Relaxed crystal structures

Li4GeV2SiO10 (P-4m2), relaxed in r2SCAN+U:
{"group": "P-4m2", "cell": {"a": 6.42, "c": 4.487}, "sites": [["Li", "4h", 0.2447, 0.2447, 0], ["Ge", "1c", 0.5, 0.5, 0.5], ["V", "2g", 0, 0.5, 0.4104], ["Si", "1d", 0, 0, 0.5], ["O", "2g", 0, 0.5, 0.7752], ["O", "4j", 0.2048, 0, 0.7162], ["O", "4k", 0.2843, 0.5, 0.2628]]}

LiFe4VO8 (C2/m), relaxed in r2SCAN+U:
{"group": "I2/m", "cell": {"a": 5.871, "b": 5.889, "c": 8.385, "beta": 90.73}, "sites": [["Li", "2a", 0, 0, 0], ["V", "2d", 0.5, 0, 0], ["Fe", "4e", 0.25, 0.25, 0.25], ["Fe", "4i", 0.7602, 0, 0.3781], ["O", "8j", 0.2623, 0.2385, 0.0108], ["O", "4i", 0.0186, 0, 0.2488], ["O", "4i", 0.4909, 0, 0.2468]]}

SrLaVTcO6 (Pc), relaxed in r2SCAN+U:
{"group": "Pn", "cell": {"a": 5.601, "b": 5.594, "c": 7.814, "beta": 89.84}, "sites": [["La", "2a", 0.995, 0.7778, 0.25], ["Sr", "2a", 0.0063, 0.726, 0.7507], ["V", "2a", 0.5026, 0.7505, 0.0004], ["Tc", "2a", 0.0027, 0.2513, 0.0008], ["O", "2a", 0.0598, 0.2392, 0.2533], ["O", "2a", 0.9329, 0.2572, 0.7476], ["O", "2a", 0.7253, 0.0228, 0.0315], ["O", "2a", 0.2873, 0.4706, 0.9657], ["O", "2a", 0.7254, 0.022, 0.4672], ["O", "2a", 0.2881, 0.4682, 0.5373]]}

Co2Fe3VO8 (C2/m), relaxed in r2SCAN+U:
{"group": "I2/m", "cell": {"a": 5.978, "b": 5.911, "c": 8.391, "beta": 90.12}, "sites": [["Fe", "2a", 0, 0, 0], ["V", "2d", 0.5, 0, 0], ["Co", "4e", 0.25, 0.25, 0.25], ["Fe", "4i", 0.7524, 0, 0.3695], ["O", "8j", 0.2491, 0.2339, -0.0011], ["O", "4i", 0.0084, 0, 0.2397], ["O", "4i", 0.4934, 0, 0.2358]]}

NaFe4VO8 (C2/m), relaxed in r2SCAN+U:
{"group": "I2/m", "cell": {"a": 6.003, "b": 5.921, "c": 8.476, "beta": 89.66}, "sites": [["Na", "2a", 0, 0, 0], ["V", "2d", 0.5, 0, 0], ["Fe", "4e", 0.25, 0.25, 0.25], ["Fe", "4i", 0.7616, 0, 0.3787], ["O", "8j", 0.2731, 0.2436, 0.013], ["O", "4i", 0.024, 0, 0.2578], ["O", "4i", 0.4928, 0, 0.2482]]}

CuFe4VO8 (C2/m), relaxed in r2SCAN+U:
{"group": "I2/m", "cell": {"a": 6.047, "b": 5.904, "c": 8.316, "beta": 90.73}, "sites": [["Cu", "2a", 0, 0, 0], ["V", "2d", 0.5, 0, 0], ["Fe", "4e", 0.25, 0.25, 0.25], ["Fe", "4i", 0.7596, 0, 0.37], ["O", "8j", 0.2701, 0.2422, 0.0082], ["O", "4i", 0.0097, 0, 0.2354], ["O", "4i", 0.4931, 0, 0.2469]]}

NiMnFe3VO8 (P-1), relaxed in r2SCAN+U:
{"group": "P-1", "cell": {"a": 5.857, "b": 5.982, "c": 6.034, "alpha": 58.79, "beta": 60.49, "gamma": 59.86}, "sites": [["Mn", "1a", 0, 0, 0], ["Ni", "1d", 0.5, 0, 0], ["Fe", "1c", 0, 0.5, 0], ["V", "1b", 0, 0, 0.5], ["Fe", "2i", 0.3615, 0.3722, 0.3864], ["O", "2i", 0.2412, 0.2371, 0.2512], ["O", "2i", 0.2304, 0.233, 0.775], ["O", "2i", 0.2286, 0.7751, 0.245], ["O", "2i", 0.7517, 0.2402, 0.2701]]}

Mn2Fe3VO8 (C2/m), relaxed in r2SCAN+U:
{"group": "C2/m", "cell": {"a": 10.835, "b": 6.401, "c": 6.852, "beta": 121.29}, "sites": [["Mn", "4i", 0.3083, 0, 0.4145], ["Fe", "2a", 0, 0, 0], ["Fe", "4e", 0.25, 0.25, 0], ["V", "2c", 0, 0, 0.5], ["O", "4i", 0.0982, 0, 0.3383], ["O", "4i", 0.1878, 0, 0.0418], ["O", "8j", 0.1325, 0.2324, 0.6867]]}

Mn2Fe3VO8 (C2/m), relaxed in r2SCAN+U:
{"group": "I2/m", "cell": {"a": 6.034, "b": 5.992, "c": 8.49, "beta": 90.15}, "sites": [["Fe", "2a", 0, 0, 0], ["V", "2d", 0.5, 0, 0], ["Mn", "4e", 0.25, 0.25, 0.25], ["Fe", "4i", 0.7518, 0, 0.3676], ["O", "8j", 0.2489, 0.2334, -0.0025], ["O", "4i", 0.0034, 0, 0.2376], ["O", "4i", 0.4974, 0, 0.2335]]}

Mn2Fe3VO8 (Cm), relaxed in r2SCAN+U:
{"group": "Im", "cell": {"a": 6.038, "b": 5.981, "c": 8.563, "beta": 89.19}, "sites": [["Mn", "2a", 0, 0, 0], ["V", "2a", 0.497, 0, 0.0029], ["Fe", "4b", 0.2493, 0.2462, 0.2496], ["Mn", "2a", 0.7533, 0, 0.3763], ["Fe", "2a", 0.2438, 0, 0.6242], ["O", "2a", 0.0294, 0, 0.2478], ["O", "2a", 0.479, 0, 0.2439], ["O", "4b", 0.2696, 0.2308, 0.0166], ["O", "2a", 0.9848, 0, 0.7519], ["O", "2a", 0.5126, 0, 0.7532], ["O", "4b", 0.7407, 0.2405, 0.993]]}
